Relaxed point defects in MgSe (P63/mmc)

Each is one defect in a periodic cell, named by the atoms that it adds and removes. Nearby atoms may have rearranged, and its site needn't be the most stable one. Unless it was free, the lattice is the bulk crystal's, which may come from another functional.

One interstitial Se atom (Mg24Se25, charge -2), loosely relaxed in r2SCAN+rVV10:
49
Lattice="7.6672 0 -6.3963 -3.8336 6.64 -6.3963 3.8336 6.64 6.3963" pbc="T T T"
Mg 3.963 6.704 -9.743
Se 5.741 7.74 -7.983
Se 3.787 4.41 -7.936
Se 1.881 7.784 -7.924
Mg 0.078 6.67 -6.5
Mg 3.8 6.66 -6.421
Mg 5.79 9.98 -6.426
Mg 5.701 3.359 -6.327
Mg 1.978 9.978 -6.322
Se -1.887 7.76 -5.46
Se 3.778 2.272 -4.899
Se 1.868 5.576 -4.785
Se 5.657 5.602 -4.795
Se 7.655 8.726 -4.798
Se 3.963 8.909 -4.798
Se 5.814 12.206 -4.788
Se 7.225 2.468 -4.456
Se -1.932 5.022 -4.453
Se 0.478 9.123 -4.429
Mg -0.14 6.741 -3.362
Mg -1.915 9.796 -3.361
Mg 3.907 0.084 -3.308
Mg 1.808 3.344 -3.308
Mg 7.632 6.543 -3.218
Mg 3.769 6.715 -3.216
Mg 5.854 9.977 -3.219
Mg 5.504 3.464 -3.082
Mg 9.575 9.67 -3.084
Mg 2.185 10.11 -3.074
Se 1.899 1.099 -2.139
Se 5.74 7.74 -1.653
Se 3.743 4.446 -1.568
Se 9.593 7.653 -1.568
Se 3.9 11.12 -1.56
Se -0.036 4.383 -1.536
Se 7.676 4.459 -1.549
Se 1.944 7.712 -1.539
Se 0.038 11.072 -1.526
Mg 1.833 3.362 -0.114
Mg 0.021 13.215 -0.104
Mg -0.008 6.598 -0.032
Mg 3.851 6.64 -0.026
Mg 7.658 6.655 -0.028
Mg 5.74 9.935 -0.023
Mg 1.894 9.897 0.071
Se 5.839 5.558 1.495
Se 3.808 8.786 1.497
Se 1.912 5.469 1.602
Mg 3.858 6.53 3.083

One interstitial Se atom (Mg24Se25, charge -1, atomic moments summing to 0.6 μB), loosely relaxed in r2SCAN+rVV10:
49
Lattice="7.6672 0 -6.3963 -3.8336 6.64 -6.3963 3.8336 6.64 6.3963" pbc="T T T"
Mg 0.182 6.572 -9.631
Mg 3.869 6.634 -9.508
Mg 5.729 9.93 -9.509
Se 3.821 4.425 -7.949
Se 1.879 7.712 -7.896
Se 5.743 7.743 -7.89
Mg 5.838 3.331 -6.358
Mg 1.878 9.881 -6.355
Mg 0.132 6.507 -6.255
Mg 3.868 6.629 -6.345
Mg 7.655 6.676 -6.344
Mg 5.725 9.934 -6.345
Mg 7.485 13.228 -6.261
Se 3.968 2.276 -4.987
Se 5.757 5.557 -4.751
Se 1.967 5.564 -4.746
Se 3.856 8.847 -4.748
Se 7.654 8.845 -4.748
Se 5.758 12.128 -4.747
Se 7.538 2.277 -4.509
Se -1.894 5.396 -4.514
Se 0.12 8.94 -4.511
Mg 1.877 3.496 -3.247
Mg 7.629 6.628 -3.152
Mg 3.844 6.677 -3.151
Mg 5.778 9.931 -3.154
Mg 5.658 3.326 -3.137
Mg -0.014 6.678 -3.11
Mg 1.966 10.029 -3.137
Se 1.924 1.1 -2.825
Se 3.782 4.411 -1.598
Se 7.675 4.427 -1.552
Se 5.744 7.744 -1.605
Se 9.605 7.709 -1.6
Se 3.839 11.099 -1.593
Se 0.037 4.413 -1.507
Se 1.912 7.733 -1.548
Se -0.018 11.106 -1.504
Se 1.915 1.112 -0.264
Mg 7.629 6.634 0.011
Mg 3.848 6.674 0.013
Mg 5.777 9.931 0.009
Mg 1.866 10.028 0.041
Mg 1.953 3.51 0.133
Se 5.738 5.394 1.415
Se 3.728 8.941 1.416
Se 1.881 5.565 1.649
Mg 3.703 6.514 3.161
Mg 1.954 9.883 3.258

One interstitial Mg atom (Mg25Se24, charge +2), loosely relaxed in r2SCAN+rVV10:
49
Lattice="7.6672 0 -6.3963 -3.8336 6.64 -6.3963 3.8336 6.64 6.3963" pbc="T T T"
Mg 3.601 6.497 -9.514
Se 5.72 7.726 -8.231
Se 3.779 4.374 -7.987
Se 1.885 7.749 -7.994
Mg 0.208 6.471 -6.478
Mg 5.645 3.33 -6.421
Mg 3.84 6.636 -6.415
Mg 7.618 6.649 -6.417
Mg 5.717 9.914 -6.417
Mg -1.938 7.734 -4.862
Se 7.517 2.291 -4.792
Se -1.924 5.364 -4.792
Se 1.949 5.496 -4.796
Se 5.734 5.541 -4.84
Se 3.831 8.831 -4.838
Se 7.632 8.837 -4.842
Se 0.116 8.921 -4.795
Se 5.689 12.135 -4.795
Se 3.8 2.191 -4.748
Mg 1.899 3.28 -3.178
Mg 5.667 3.364 -3.169
Mg 3.848 6.647 -3.211
Mg 7.603 6.652 -3.212
Mg 5.726 9.899 -3.213
Mg 9.54 9.861 -3.17
Mg 1.971 9.968 -3.171
Mg 9.54 3.554 -3.123
Mg 0.195 6.505 -3.122
Se -0.053 4.398 -1.6
Se 3.826 4.446 -1.607
Se 7.616 4.45 -1.589
Se 1.928 7.728 -1.59
Se 5.718 7.726 -1.597
Se 9.509 7.723 -1.605
Se -0.015 11.032 -1.602
Se 3.83 11.007 -1.608
Se 1.884 1.088 -1.35
Mg 1.896 3.585 -0.083
Mg 11.238 6.492 -0.09
Mg 5.787 3.358 -0.024
Mg 7.601 6.644 0.018
Mg 3.845 6.652 0.015
Mg 1.912 9.865 -0.026
Mg 5.734 9.897 0.016
Se 5.73 5.543 1.645
Se 1.898 5.579 1.604
Se 3.834 8.834 1.646
Mg 3.829 6.641 3.214
Mg 7.621 6.629 3.218

Se in place of one Mg atom (Mg23Se25, charge -2), loosely relaxed in r2SCAN+rVV10:
48
Lattice="7.6672 0 -6.3963 -3.8336 6.64 -6.3963 3.8336 6.64 6.3963" pbc="T T T"
Mg 3.845 6.599 -9.735
Mg 5.727 9.943 -9.504
Se 3.778 4.412 -7.967
Se 1.815 7.697 -7.916
Se 5.704 7.712 -7.924
Mg 5.807 3.191 -6.361
Mg 3.815 6.616 -6.414
Mg 7.625 6.63 -6.355
Mg 1.881 9.895 -6.372
Mg 5.747 9.983 -6.381
Mg -0.082 6.605 -6.267
Se 3.867 2.225 -4.927
Se 5.712 5.524 -4.766
Se 1.913 5.557 -4.795
Se 3.817 8.834 -4.774
Se 7.612 8.833 -4.804
Se 5.781 12.128 -4.795
Se 0.023 8.844 -4.673
Se 7.564 2.321 -4.488
Se -1.829 5.371 -4.506
Mg 1.812 3.509 -3.27
Mg 4.024 13.078 -3.269
Mg 3.809 6.648 -3.181
Mg 7.614 6.648 -3.173
Mg 1.855 9.958 -3.167
Mg 5.719 9.975 -3.201
Mg 5.645 3.311 -3.126
Mg -0.026 6.619 -3.107
Mg 9.549 9.858 -3.138
Se 2.005 1.113 -2.587
Se 9.511 7.728 -1.671
Se 3.74 4.374 -1.587
Se 1.881 7.703 -1.574
Se 5.694 7.725 -1.612
Se -0.033 10.998 -1.62
Se 3.763 11.07 -1.576
Se 0.012 4.356 -1.482
Se 7.633 4.434 -1.544
Se 1.418 0.893 -0.388
Mg 3.817 6.63 0.03
Mg 7.716 6.609 -0.004
Mg 5.725 9.929 -0.024
Mg 1.821 10.047 0.043
Mg 1.868 3.332 0.161
Se 5.726 5.416 1.464
Se 3.735 8.889 1.46
Se 1.888 5.54 1.625
Mg 3.68 6.518 3.297

Se in place of one Mg atom (Mg23Se25, charge -4), loosely relaxed in r2SCAN+rVV10:
48
Lattice="7.6672 0 -6.3963 -3.8336 6.64 -6.3963 3.8336 6.64 6.3963" pbc="T T T"
Mg 3.903 6.924 -10.269
Mg 5.672 3.432 -9.674
Se 5.756 7.692 -8.042
Se 3.849 4.338 -7.93
Se 1.931 7.754 -7.926
Mg 3.838 6.619 -6.552
Mg 5.867 3.055 -6.486
Mg 0.004 6.611 -6.465
Se 7.396 0.91 -6.411
Mg 7.641 6.596 -6.437
Mg 5.751 9.951 -6.391
Se 3.939 2.088 -4.951
Se 7.572 8.844 -4.989
Se 5.646 5.53 -4.875
Se -1.777 5.481 -4.775
Se 1.942 5.486 -4.815
Se -0.068 8.797 -4.839
Se 3.779 8.814 -4.801
Se 5.783 11.946 -4.467
Se 7.652 2.832 -4.085
Mg 7.49 6.336 -3.278
Mg 3.856 13.134 -3.322
Mg 1.926 3.328 -3.224
Mg 5.444 3.284 -3.156
Mg 0 6.598 -3.22
Mg 3.803 6.652 -3.218
Mg 1.854 9.94 -3.192
Mg 5.76 9.776 -3.143
Mg -1.706 10.109 -3.126
Se 9.195 7.797 -2.297
Se 2.273 1.174 -1.868
Se -0.012 4.343 -1.632
Se 3.808 4.451 -1.624
Se 1.885 7.708 -1.638
Se 5.643 7.666 -1.641
Se 0.029 10.99 -1.583
Se 3.809 10.983 -1.546
Se 7.732 4.654 -1.229
Mg 5.735 3.391 0.045
Mg 8.776 6.705 -0.043
Mg 5.786 9.845 -0.041
Mg 1.911 9.946 0
Mg 1.505 2.928 0.123
Mg 3.868 6.615 0.107
Se 1.906 5.472 1.427
Se 3.881 8.853 1.556
Se 5.628 5.472 1.737
Mg 3.88 6.748 3.775

Se in place of one Mg atom (Mg23Se25, charge -1, atomic moments summing to 0.6 μB), loosely relaxed in r2SCAN+rVV10:
48
Lattice="7.6672 0 -6.3963 -3.8336 6.64 -6.3963 3.8336 6.64 6.3963" pbc="T T T"
Mg 3.818 6.594 -9.693
Mg 5.764 9.943 -9.522
Se 3.79 4.404 -7.97
Se 1.841 7.71 -7.955
Se 5.715 7.713 -7.953
Mg 5.742 3.228 -6.376
Mg 3.832 6.625 -6.412
Mg 7.622 6.627 -6.37
Mg 1.914 9.922 -6.378
Mg 5.757 9.992 -6.391
Mg 0.005 6.62 -6.292
Se 3.832 2.212 -4.857
Se 5.711 5.519 -4.771
Se 1.935 5.555 -4.792
Se 3.828 8.844 -4.788
Se 7.619 8.836 -4.81
Se 5.775 12.131 -4.787
Se 0.031 8.842 -4.731
Se 7.603 2.317 -4.56
Se -1.829 5.414 -4.563
Mg 1.837 3.48 -3.268
Mg 3.987 13.105 -3.277
Mg 3.818 6.665 -3.183
Mg 7.612 6.654 -3.179
Mg 9.535 9.838 -3.15
Mg 1.871 9.96 -3.182
Mg 5.715 9.979 -3.204
Mg 5.628 3.325 -3.14
Mg 0.002 6.63 -3.119
Se 1.908 1.075 -2.394
Se 3.753 4.381 -1.577
Se 7.629 4.413 -1.583
Se 1.888 7.715 -1.579
Se 5.704 7.73 -1.603
Se 9.497 7.731 -1.65
Se -0.02 10.991 -1.635
Se 3.771 11.082 -1.562
Se 0.003 4.349 -1.512
Se 1.263 0.763 -0.199
Mg 3.824 6.643 0.026
Mg 7.714 6.604 -0.007
Mg 5.718 9.932 -0.022
Mg 1.836 10.002 0.022
Mg 1.915 3.349 0.128
Se 5.746 5.458 1.494
Se 3.754 8.88 1.507
Se 1.884 5.543 1.604
Mg 3.632 6.508 3.272

Se in place of one Mg atom (Mg23Se25, charge -3, atomic moments summing to 0.6 μB), loosely relaxed in r2SCAN+rVV10:
48
Lattice="7.6672 0 -6.3963 -3.8336 6.64 -6.3963 3.8336 6.64 6.3963" pbc="T T T"
Mg 3.919 6.633 -9.921
Mg 5.732 9.974 -9.516
Se 3.777 4.423 -7.998
Se 1.815 7.714 -7.899
Se 5.717 7.709 -7.948
Mg 3.803 6.621 -6.466
Mg 5.838 3.208 -6.364
Mg 7.648 6.609 -6.358
Mg -0.211 6.66 -6.376
Mg 1.871 9.903 -6.367
Mg 5.747 9.978 -6.392
Se 3.904 2.275 -4.986
Se 1.902 5.566 -4.819
Se 5.7 5.558 -4.782
Se 3.821 8.843 -4.78
Se 7.614 8.823 -4.817
Se 5.773 12.129 -4.798
Se 0.005 8.838 -4.695
Se 7.491 2.438 -4.39
Se -1.76 5.255 -4.431
Mg 1.819 3.49 -3.306
Mg 4.016 13.13 -3.283
Mg 7.632 6.628 -3.187
Mg 3.804 6.651 -3.198
Mg 1.857 9.957 -3.179
Mg 5.73 9.987 -3.204
Mg 5.566 3.355 -3.099
Mg 0.002 6.618 -3.133
Mg 9.556 9.787 -3.116
Se 2.102 1.185 -2.538
Se 9.504 7.705 -1.669
Se 3.732 4.412 -1.572
Se 1.888 7.703 -1.586
Se 5.696 7.727 -1.624
Se -0.027 10.971 -1.62
Se 3.765 11.066 -1.596
Se 0.034 4.346 -1.463
Se 7.629 4.462 -1.504
Se 1.194 0.712 -0.118
Mg 7.703 6.632 0.002
Mg 5.737 9.942 -0.043
Mg 1.796 3.16 0.118
Mg 3.825 6.616 0.052
Mg 1.844 10.048 0.052
Se 3.757 8.86 1.448
Se 5.736 5.423 1.485
Se 1.92 5.531 1.638
Mg 3.798 6.568 3.405

Mg in place of one Se atom (Mg25Se23, charge +2), relaxed in r2SCAN+rVV10:
48
Lattice="7.6672 0 -6.3963 -3.8336 6.64 -6.3963 3.8336 6.64 6.3963" pbc="T T T"
Mg 3.825 6.694 -9.595
Se 3.754 4.45 -8.044
Se 1.899 7.72 -8.002
Se 5.741 7.73 -8.008
Mg 5.396 3.243 -6.537
Mg 7.667 0.047 -6.394
Mg 0.003 6.567 -6.378
Mg 3.797 6.643 -6.418
Mg 1.987 9.956 -6.395
Mg 5.77 9.974 -6.386
Se 3.776 2.167 -4.796
Mg 7.665 3.687 -4.848
Se 1.916 5.503 -4.775
Se 5.744 5.484 -4.824
Se -1.913 5.57 -4.751
Se 0.06 8.817 -4.789
Se 7.67 8.828 -4.797
Se 3.865 8.856 -4.815
Se 5.758 12.224 -4.827
Mg 1.856 3.307 -3.198
Mg 0.015 6.578 -3.169
Mg 3.801 6.683 -3.194
Mg 7.651 6.684 -3.172
Mg 1.964 9.947 -3.186
Mg 5.746 9.955 -3.212
Mg 9.563 9.96 -3.204
Mg 3.83 13.208 -3.203
Mg 5.47 3.21 -3.095
Mg -1.593 9.901 -3.058
Se 7.679 4.351 -1.746
Se 1.932 1.082 -1.574
Se 3.842 4.473 -1.613
Se 1.909 7.729 -1.59
Se 5.743 7.734 -1.611
Se 9.575 7.723 -1.595
Se 3.825 11.036 -1.593
Se 0.062 11.094 -1.544
Se -0.013 4.329 -1.432
Mg 2.252 3.224 -0.117
Mg 7.649 6.575 -0.027
Mg 0.006 6.692 -0.028
Mg 3.866 6.673 -0.013
Mg 1.92 9.948 0.02
Mg 5.699 9.944 -0.008
Se 1.935 5.461 1.609
Se 5.75 5.502 1.585
Se 3.807 8.824 1.622
Mg 3.87 6.636 3.221

Mg in place of one Se atom (Mg25Se23, charge +4), loosely relaxed in r2SCAN+rVV10:
48
Lattice="7.6672 0 -6.3963 -3.8336 6.64 -6.3963 3.8336 6.64 6.3963" pbc="T T T"
Mg 3.804 6.423 -9.523
Se 1.906 7.701 -8.061
Se 5.716 7.699 -8.079
Se 3.706 4.382 -8.026
Mg 5.331 3.265 -6.536
Mg 0.013 6.537 -6.404
Mg 3.733 6.641 -6.43
Mg 1.97 9.942 -6.425
Mg 5.794 9.905 -6.403
Se 3.853 8.853 -4.878
Se 5.761 12.189 -4.869
Se 3.815 2.169 -4.764
Mg 7.67 4.273 -4.8
Se 5.618 5.553 -4.826
Se 0.037 8.81 -4.828
Se 7.674 8.838 -4.798
Se -1.916 5.542 -4.722
Se 1.881 5.496 -4.741
Mg 1.866 3.302 -3.166
Mg 0.017 6.666 -3.225
Mg 3.773 6.706 -3.189
Mg 2.001 9.942 -3.215
Mg 5.701 9.918 -3.222
Mg 9.543 9.903 -3.19
Mg 3.824 13.177 -3.188
Mg 5.365 3.253 -3.055
Mg 7.68 6.81 -3.123
Mg -1.5 9.902 -3.064
Se 7.675 4.227 -2.092
Se 3.827 4.517 -1.601
Se 1.911 7.731 -1.607
Se 5.738 7.729 -1.592
Se 0.109 11.021 -1.566
Se 3.829 11.011 -1.597
Se 1.917 1.064 -1.523
Se 9.603 7.698 -1.523
Se -0.019 4.223 -1.111
Mg 2.305 3.253 -0.137
Mg -0.023 6.809 -0.08
Mg 0.03 13.063 -0.07
Mg 3.888 6.703 -0.009
Mg 7.65 6.672 0.025
Mg 1.965 9.918 0.024
Mg 5.664 9.939 0.02
Se 5.799 5.498 1.542
Se 2.06 5.542 1.626
Se 3.827 8.848 1.682
Mg 3.93 6.639 3.234

Mg in place of one Se atom (Mg25Se23, charge -2, atomic moments summing to 0.6 μB), relaxed in r2SCAN+rVV10:
48
Lattice="7.6672 0 -6.3963 -3.8336 6.64 -6.3963 3.8336 6.64 6.3963" pbc="T T T"
Mg 3.833 6.708 -9.523
Mg 5.715 9.942 -9.546
Se 3.84 4.443 -7.995
Se 1.847 7.719 -7.857
Se 5.803 7.726 -7.862
Mg 5.795 3.305 -6.468
Mg 1.925 3.339 -6.397
Mg -0.043 6.657 -6.374
Mg 3.847 6.661 -6.35
Mg 1.922 9.961 -6.357
Mg 5.742 9.978 -6.361
Se 3.816 2.229 -4.827
Mg 7.659 2.221 -4.799
Se -1.9 5.535 -4.83
Se 1.946 5.54 -4.792
Se 5.747 5.568 -4.765
Se 0.037 8.877 -4.761
Se 3.844 8.875 -4.751
Se 7.676 8.895 -4.802
Se 5.742 12.17 -4.766
Mg 3.861 0.022 -3.211
Mg 1.917 3.323 -3.233
Mg 3.84 6.644 -3.192
Mg 7.648 6.614 -3.22
Mg -0.021 6.682 -3.216
Mg 1.918 9.973 -3.191
Mg 5.76 9.976 -3.196
Mg 5.773 3.299 -3.135
Se 1.953 1.089 -1.723
Se -0.001 4.5 -1.73
Se 9.511 7.72 -1.738
Se 3.827 4.416 -1.593
Se 1.921 7.761 -1.599
Se 5.734 7.762 -1.602
Se -0.024 11.085 -1.605
Se 3.828 11.064 -1.596
Se 7.657 4.487 -1.474
Mg 1.877 3.319 -0.047
Mg 0.015 6.62 0.019
Mg 3.835 6.654 -0.007
Mg 7.688 6.673 0.014
Mg 1.912 9.983 -0.006
Se 5.739 5.54 1.599
Se 1.946 5.575 1.562
Se 3.845 8.873 1.553
Mg 3.826 6.666 3.159
Mg 1.929 9.983 3.152
Mg 3.814 6.689 6.332

Mg in place of one Se atom (Mg25Se23, charge -4), relaxed in r2SCAN+rVV10:
48
Lattice="7.6672 0 -6.3963 -3.8336 6.64 -6.3963 3.8336 6.64 6.3963" pbc="T T T"
Mg 3.809 6.705 -9.647
Se 3.839 4.427 -7.997
Se 1.831 7.667 -7.857
Se 5.825 7.714 -7.885
Mg 1.907 3.33 -6.388
Mg -0.042 6.638 -6.364
Mg 7.675 6.61 -6.375
Mg 3.846 6.658 -6.39
Mg 1.944 9.936 -6.396
Mg 5.735 9.95 -6.406
Mg 7.654 0.074 -6.348
Mg 5.802 3.258 -6.347
Se 3.703 2.197 -4.833
Mg 7.676 2.217 -4.794
Se -1.836 5.439 -4.839
Se 1.958 5.518 -4.792
Se 5.71 5.644 -4.761
Se 0.165 8.845 -4.756
Se 3.865 8.857 -4.774
Se 7.677 8.893 -4.81
Se 5.673 12.065 -4.765
Mg 3.858 0.008 -3.223
Mg -1.896 3.319 -3.212
Mg 1.904 3.309 -3.193
Mg 5.8 3.267 -3.249
Mg 3.833 6.638 -3.207
Mg 7.648 6.598 -3.237
Mg -0.019 6.655 -3.225
Mg 5.758 9.94 -3.211
Mg 1.942 9.959 -3.206
Se 1.969 1.046 -1.726
Se 0.008 4.496 -1.715
Se 9.478 7.708 -1.745
Se 3.833 4.398 -1.592
Se 5.722 7.747 -1.603
Se 1.929 7.752 -1.602
Se 3.828 11.035 -1.601
Se -0.024 11.073 -1.61
Se 7.643 4.499 -1.48
Mg 3.845 6.657 0.002
Mg 7.693 6.654 0.017
Mg 1.92 9.957 0.001
Mg 1.872 3.303 0.068
Se 5.725 5.516 1.594
Se 1.993 5.674 1.554
Se 3.853 8.875 1.571
Mg 1.89 3.284 3.125
Mg 3.829 6.668 3.191

Mg in place of one Se atom (Mg25Se23, charge +3, atomic moments summing to 0.3 μB), relaxed in r2SCAN+rVV10:
48
Lattice="7.6672 0 -6.3963 -3.8336 6.64 -6.3963 3.8336 6.64 6.3963" pbc="T T T"
Mg 3.816 6.504 -9.535
Se 3.735 4.402 -8.023
Se 1.911 7.71 -8.036
Se 5.718 7.718 -8.048
Mg 5.386 3.241 -6.532
Mg 0.01 6.56 -6.389
Mg 3.766 6.643 -6.418
Mg 5.766 9.945 -6.401
Mg 1.979 9.953 -6.411
Se 3.798 2.164 -4.783
Mg 7.665 4.02 -4.834
Se 1.901 5.503 -4.759
Se 5.694 5.531 -4.818
Se 0.045 8.811 -4.805
Se 7.671 8.842 -4.797
Se 3.858 8.854 -4.845
Se 5.765 12.206 -4.844
Se -1.92 5.556 -4.741
Mg 1.863 3.307 -3.182
Mg 0.014 6.604 -3.182
Mg 3.786 6.695 -3.187
Mg 1.983 9.944 -3.204
Mg 5.721 9.937 -3.214
Mg 9.567 9.934 -3.193
Mg 3.827 13.201 -3.198
Mg 5.432 3.231 -3.078
Mg 7.665 6.755 -3.149
Mg -1.569 9.897 -3.067
Se 7.673 4.319 -1.872
Se 3.835 4.49 -1.608
Se 1.911 7.733 -1.599
Se 5.74 7.736 -1.599
Se 9.598 7.711 -1.557
Se 0.083 11.045 -1.566
Se 3.826 11.032 -1.595
Se 1.917 1.071 -1.546
Se -0.015 4.307 -1.314
Mg 2.266 3.235 -0.125
Mg -0.012 6.764 -0.054
Mg 0.015 13.146 -0.054
Mg 7.65 6.599 -0.019
Mg 3.878 6.687 -0.014
Mg 1.945 9.932 0.021
Mg 5.682 9.94 0.01
Se 1.985 5.511 1.614
Se 5.772 5.505 1.567
Se 3.82 8.834 1.65
Mg 3.899 6.637 3.224

Mg in place of one Se atom (Mg25Se23, charge +1, atomic moments summing to 0.3 μB), relaxed in r2SCAN+rVV10:
48
Lattice="7.6672 0 -6.3963 -3.8336 6.64 -6.3963 3.8336 6.64 6.3963" pbc="T T T"
Mg 5.724 3.34 -9.565
Mg 3.83 6.769 -9.624
Se 3.758 4.468 -8.03
Se 1.901 7.725 -8.011
Se 5.764 7.742 -8.022
Mg 5.354 3.243 -6.442
Mg 0.022 6.574 -6.377
Mg 3.827 6.662 -6.412
Mg 2.016 9.966 -6.429
Mg 5.777 9.988 -6.418
Mg 7.666 3.388 -4.853
Se 3.653 2.153 -4.792
Se 1.921 5.502 -4.771
Se -1.908 5.58 -4.754
Se 5.74 5.555 -4.822
Se 0.186 8.796 -4.792
Se 7.674 8.849 -4.793
Se 3.888 8.874 -4.819
Se 5.757 12.232 -4.828
Mg 5.43 3.2 -3.18
Mg 1.816 3.318 -3.164
Mg 0.029 6.564 -3.157
Mg 3.832 6.68 -3.204
Mg 7.655 6.657 -3.188
Mg -1.555 9.884 -3.154
Mg 1.986 9.949 -3.192
Mg 5.768 9.962 -3.216
Mg 3.818 13.215 -3.211
Se 7.686 4.344 -1.746
Se 1.938 1.073 -1.586
Se 3.834 4.454 -1.609
Se 1.919 7.73 -1.584
Se 5.734 7.737 -1.607
Se 9.559 7.736 -1.578
Se 3.826 11.04 -1.595
Se 0.056 11.103 -1.559
Se -0.026 4.322 -1.429
Mg 0.013 0.113 0.022
Mg 2.277 3.179 -0.036
Mg 7.638 6.567 -0.036
Mg 0.005 6.662 -0.006
Mg 3.839 6.67 0.001
Mg 5.674 9.946 0.001
Mg 1.899 9.961 0.027
Se 1.93 5.506 1.617
Se 5.741 5.5 1.58
Se 3.781 8.856 1.626
Mg 3.835 6.649 3.213

Mg in place of one Se atom (Mg25Se23, charge -1, atomic moments summing to 0.3 μB), relaxed in r2SCAN+rVV10:
48
Lattice="7.6672 0 -6.3963 -3.8336 6.64 -6.3963 3.8336 6.64 6.3963" pbc="T T T"
Mg 0.077 6.672 -9.603
Mg 3.986 6.627 -9.471
Mg 5.567 9.869 -9.485
Se 3.842 4.443 -7.995
Se 1.88 7.764 -7.878
Se 5.805 7.723 -7.831
Mg 5.812 3.482 -6.523
Mg 1.939 3.332 -6.409
Mg -0.007 6.666 -6.393
Mg 3.819 6.699 -6.337
Mg 1.864 9.967 -6.338
Mg 5.751 10.005 -6.334
Mg 7.411 2.076 -4.798
Se 3.942 2.255 -4.825
Se -1.872 5.51 -4.84
Se 1.957 5.548 -4.8
Se 5.744 5.601 -4.754
Se -0.116 8.87 -4.778
Se 7.688 8.899 -4.795
Se 5.823 12.252 -4.767
Se 3.808 8.918 -4.738
Mg 1.951 3.318 -3.259
Mg 7.675 6.643 -3.201
Mg -0.002 6.698 -3.229
Mg 3.832 6.672 -3.182
Mg 1.883 9.993 -3.188
Mg 5.757 9.99 -3.185
Mg 5.768 3.464 -3.055
Se 1.966 1.081 -1.751
Se -0.002 4.508 -1.766
Se 9.568 7.726 -1.716
Se 3.792 4.427 -1.576
Se 1.916 7.759 -1.6
Se 5.753 7.765 -1.597
Se -0.035 11.049 -1.623
Se 3.839 11.079 -1.6
Se 7.657 4.505 -1.444
Mg 1.735 3.238 -0.109
Mg 0.118 13.235 -0.138
Mg 0.037 6.632 0.03
Mg 3.835 6.616 -0.009
Mg 7.723 6.711 0.012
Mg 1.933 9.961 -0.017
Se 3.869 8.821 1.54
Se 1.866 5.455 1.577
Se 5.748 5.546 1.6
Mg 3.803 6.614 3.141
Mg 1.951 9.936 3.138

Mg in place of one Se atom (Mg25Se23, charge -3, atomic moments summing to 0.3 μB), relaxed in r2SCAN+rVV10:
48
Lattice="7.6672 0 -6.3963 -3.8336 6.64 -6.3963 3.8336 6.64 6.3963" pbc="T T T"
Mg 3.908 6.659 -9.617
Mg 5.647 9.907 -9.56
Se 3.854 4.433 -7.998
Se 1.86 7.715 -7.887
Se 5.823 7.714 -7.863
Mg 1.921 3.32 -6.4
Mg 5.819 3.365 -6.383
Mg -0.017 6.638 -6.39
Mg 7.679 6.609 -6.366
Mg -3.755 6.666 -6.378
Mg 3.823 6.677 -6.387
Mg 1.903 9.943 -6.385
Mg 5.735 9.96 -6.363
Se 3.777 2.229 -4.836
Mg 7.615 2.175 -4.796
Se -1.822 5.414 -4.844
Se 1.955 5.527 -4.805
Se 5.698 5.664 -4.759
Se 0.026 8.851 -4.773
Se 3.814 8.884 -4.762
Se 7.682 8.885 -4.794
Se 5.733 12.107 -4.762
Mg 3.89 0.013 -3.226
Mg 1.915 3.302 -3.236
Mg 5.819 3.374 -3.217
Mg 7.658 6.62 -3.211
Mg -0.02 6.663 -3.235
Mg 3.82 6.66 -3.202
Mg 1.895 9.966 -3.205
Mg 5.753 9.957 -3.199
Se 1.983 1.047 -1.744
Se 0.013 4.502 -1.738
Se 9.528 7.707 -1.714
Se 3.819 4.4 -1.6
Se 1.922 7.746 -1.603
Se 5.728 7.751 -1.6
Se 3.829 11.039 -1.604
Se -0.029 11.063 -1.603
Se 7.65 4.511 -1.456
Mg 1.815 3.259 -0.038
Mg 3.832 6.614 0.001
Mg 7.709 6.678 0.024
Mg 1.931 9.931 -0.003
Se 5.729 5.519 1.598
Se 1.933 5.558 1.567
Se 3.855 8.817 1.557
Mg 3.816 6.635 3.183
Mg 1.948 9.927 3.181
